Relaxed structures from a DFT study of these cases:
- an N dangling bond (backed by three Ga) with S in place of the N near the interface of Al2O3 on GaN(0001)
- an N dangling bond (backed by three Ga) near the interface of Al2O3 on GaN(0001)

They can include metastable forms and reference structures, such as a clean host or a free molecule. Learned potentials proposed many of the starting structures, and made any amorphous part.

A periodic cell (Al52Ga75H3N74O79S), relaxed in HSE06:
284
Lattice="11.4785 0 0 -0.4415 11.47 0 -0.3313 -0.3754 23.6772" pbc="T T T"
N 7.877 5.495 0.043
N 0.777 10.143 0.043
N 8.727 2.453 0.115
N 2.54 3.959 0.086
N 10.926 4.755 0.134
N 6.542 0.189 0.238
N 0.33 1.705 0.204
N 4.799 6.253 0.177
N 6.949 8.566 0.159
N 3.93 9.401 0.187
N 10.003 7.845 0.29
N 9.147 10.899 0.287
Ga 5.159 1.491 0.674
Ga 2.166 2.166 0.708
Ga 7.352 3.742 0.673
Ga 2.544 10.631 0.746
Ga 10.448 2.995 0.782
Ga 4.317 4.466 0.756
Ga 1.198 5.115 0.823
Ga 9.58 6.005 0.808
Ga 6.589 6.749 0.774
Ga 3.61 7.609 0.831
Ga 0.255 8.449 0.838
Ga 5.68 9.857 0.835
Ga 10.95 11.37 0.807
Ga 8.294 0.738 0.859
Ga 8.66 9.1 0.888
N 5.184 1.446 2.668
N 2.111 2.199 2.681
N 10.497 2.973 2.732
N 7.396 3.733 2.679
N 4.307 4.493 2.719
N 1.226 5.251 2.748
N 6.537 6.792 2.737
N 2.54 10.625 2.712
N 10.949 11.381 2.748
N 8.286 0.696 2.785
N 9.615 6.019 2.758
N 3.451 7.569 2.752
N 0.347 8.341 2.76
N 8.72 9.098 2.812
N 5.65 9.863 2.771
Ga 3.434 0.938 3.349
Ga 5.642 3.218 3.336
Ga 6.507 0.193 3.376
Ga 0.352 1.702 3.369
Ga 8.722 2.488 3.38
Ga 2.555 3.97 3.37
Ga 10.935 4.749 3.397
Ga 7.842 5.501 3.365
Ga 4.772 6.271 3.364
Ga 1.674 7.047 3.361
Ga 10.051 7.807 3.395
Ga 6.956 8.573 3.412
Ga 3.871 9.368 3.38
Ga 0.796 10.123 3.407
Ga 9.176 10.889 3.406
N 6.517 0.184 5.323
N 3.424 0.937 5.308
N 0.347 1.694 5.325
N 8.739 2.472 5.334
N 5.643 3.225 5.297
N 2.541 3.983 5.324
N 10.942 4.75 5.346
N 7.849 5.518 5.316
N 4.76 6.29 5.314
N 1.664 7.043 5.319
N 10.062 7.809 5.342
N 3.866 9.358 5.327
N 0.784 10.107 5.347
N 6.966 8.589 5.352
N 9.184 10.883 5.352
Ga 4.316 4.5 5.93
Ga 3.429 7.566 5.947
Ga 11.39 -0.083 5.997
Ga 8.288 0.683 5.968
Ga 5.186 1.45 5.953
Ga 2.104 2.201 5.98
Ga 10.508 2.963 5.985
Ga 7.406 3.739 5.957
Ga 1.226 5.264 5.984
Ga 9.611 6.025 5.97
Ga 6.531 6.796 5.954
Ga 0.348 8.319 5.982
Ga 8.746 9.093 5.978
Ga 5.634 9.871 5.963
Ga 2.544 10.63 5.978
N 8.293 0.67 7.919
N 5.174 1.452 7.898
N 2.096 2.201 7.938
N 10.519 2.953 7.943
N 7.413 3.741 7.904
N 4.313 4.512 7.872
N 9.608 6.021 7.918
N 6.541 6.814 7.896
N 3.425 7.573 7.897
N 0.349 8.312 7.936
N 8.765 9.091 7.926
N 5.632 9.882 7.908
N 2.533 10.629 7.924
N -0.074 -0.095 7.951
N 1.217 5.262 7.955
Ga 8.737 2.454 8.542
Ga 5.634 3.236 8.506
Ga 2.57 3.98 8.542
Ga 4.768 6.301 8.489
Ga 6.978 8.617 8.516
Ga 3.863 9.363 8.539
Ga 6.51 0.203 8.557
Ga 3.423 0.932 8.585
Ga 0.349 1.669 8.631
Ga 10.906 4.75 8.579
Ga 7.843 5.529 8.559
Ga 1.677 7.056 8.575
Ga 10.067 7.789 8.584
Ga 0.791 10.082 8.612
Ga 9.194 10.88 8.579
N 5.63 3.258 10.43
N 4.782 6.322 10.411
N 6.989 8.67 10.446
N 6.486 0.251 10.504
N 3.398 0.928 10.538
N 8.741 2.459 10.476
N 2.599 3.979 10.502
N 7.815 5.536 10.519
N 10.071 7.755 10.536
N 3.853 9.376 10.477
N 9.218 10.887 10.525
N 0.345 1.637 10.626
N 10.877 4.746 10.552
N 1.698 7.03 10.557
N 0.803 10.018 10.575
Ga 7.391 3.722 11.049
Ga 1.224 5.218 11.005
Ga 10.475 2.932 11.143
Ga 4.376 4.559 11.072
Ga 6.512 6.873 11.068
Ga 3.491 7.588 11.083
Ga 8.774 9.11 11.089
Ga 5.63 9.925 11.061
Ga 8.281 0.675 11.167
Ga 5.146 1.525 11.167
Ga 2.123 2.217 11.201
Ga 2.539 10.614 11.205
Ga 9.535 6.023 11.272
Ga 0.34 8.237 11.252
Ga -0.509 11.27 11.293
H 8.32 0.636 12.706
O 1.098 5.033 12.836
O 6.589 7.393 12.83
O 4.791 1.945 12.938
O 7.314 3.373 12.87
O 4.761 4.779 12.918
O 3.885 7.51 12.883
O 9.08 8.961 12.916
O 5.328 9.997 12.875
O 1.84 2.463 13.039
O 10.395 3.009 13.078
O 9.038 6.138 13.132
O -0.242 10.705 13.088
O 2.557 10.836 13.09
O 0.23 7.852 13.16
Al 5.6 3.309 13.743
Al 8.146 7.675 13.661
Al 0.512 3.591 13.788
Al 5.299 8.386 13.804
Al 8.722 2.907 13.881
Al 4.03 6.077 13.915
Al 0.838 6.379 13.94
Al 4.162 10.892 13.941
Al 10.572 9.203 14.065
Al 1.13 11.136 14.303
Al 2.845 2.399 14.521
O 8.656 1.335 14.744
O -0.285 5.236 14.829
O 2.431 6.203 14.759
O 6.97 8.626 14.845
Al 9.341 5.742 14.915
O 5.534 0.472 15.004
O 4.123 3.588 15
O 4.253 9.421 14.973
O 5.087 6.868 15.052
O 9.644 7.63 15.098
O 3.047 0.745 15.213
O 0.418 0.784 15.165
O 6.657 2.978 15.218
O 8.971 4.025 15.173
O 0.709 9.627 15.232
O 9.446 10.249 15.205
Al 10.145 0.504 15.36
O 1.359 3.14 15.351
Al 7.025 1.174 15.58
O 7.525 5.947 15.654
Al 7.968 9.641 15.93
Al 6.504 7.328 16.117
Al 7.464 4.224 16.284
Al 4.504 0.841 16.494
Al 2.421 6.49 16.51
O 7.263 11.096 16.543
Al 0.626 1.971 16.626
Al -0.162 5.066 16.635
Al 4.347 3.958 16.728
Al 4.068 9.159 16.662
O 10.33 1.437 16.833
O 2.582 8.219 16.841
O 9.726 5.826 16.942
O 0.749 6.494 16.904
Al 0.972 9.098 16.887
Al 9.615 7.61 17.021
O 7.968 8.28 17.073
O 6.154 1.434 17.194
O 3.819 2.363 17.284
O 5.327 8.056 17.344
O 5.925 4.517 17.367
O 3.235 5.215 17.413
O 10.763 8.903 17.432
O -0.011 3.545 17.492
O 3.976 10.756 17.455
O 8.511 3.819 17.764
Al 9.57 2.459 18.018
Al 7.155 0.365 18.063
O 1.503 1.394 18.113
O 1.541 9.856 18.473
O 8.501 1.184 18.748
Al 9.065 5.358 18.685
Al 3.3 2.324 18.971
O 9.691 7.217 18.979
Al 5.065 7.687 19.058
Al 10.27 9.306 19.113
Al 1.525 -0.014 19.206
Al 5.893 4.644 19.195
O 5.909 10.803 19.24
O 2.132 3.677 19.345
O -0.637 11.021 19.313
Al 0.311 3.472 19.374
O 10.723 4.963 19.402
Al 2.933 5.32 19.381
O 4.653 6.019 19.415
O 3.743 8.823 19.413
O 8.68 10.118 19.374
Al 4.091 10.66 19.353
O 10.564 2.201 19.499
O 1.678 6.648 19.48
O 3.387 0.604 19.593
Al 1.933 8.457 19.65
Al 9.859 0.507 19.682
O 4.809 3.278 19.667
O 7.541 5.206 19.699
Al -0.209 6.662 19.815
O 6.475 8.116 19.949
Al 7.105 9.7 19.876
O 0.097 8.493 20.086
O 1.56 -0.238 21.139
O 0.533 3.641 21.311
O 3.088 5.095 21.289
O 3.994 10.645 21.318
O 9.312 0.634 21.414
O 6.719 2.087 21.352
O 2.043 8.755 21.437
O 3.405 2.283 21.546
Al 5.232 2.95 21.548
O 5.815 4.775 21.529
O 10.662 6.284 21.512
O 8.952 3.845 21.582
Al 7.605 5.134 21.642
O 7.231 9.766 21.646
Al 3.162 0.462 21.668
O 7.98 6.93 21.734
O 4.808 7.647 21.754
O 10.02 9.266 21.755
Al 0.466 9.623 21.764
Al 8.331 2.132 21.903
Al 2.234 3.641 21.867
Al 10.592 4.509 21.927
Al 6.607 8.081 21.895
Al 4.484 5.893 21.987
Al 3.665 9.031 22.003
Al 9.592 7.529 22.136
Al 8.758 10.482 22.143
H 6.246 -0.219 22.896
H -0.022 1.305 22.862
S 1.361 6.68 23.462
N 3.099 0.505 23.652
N 5.26 2.869 23.657
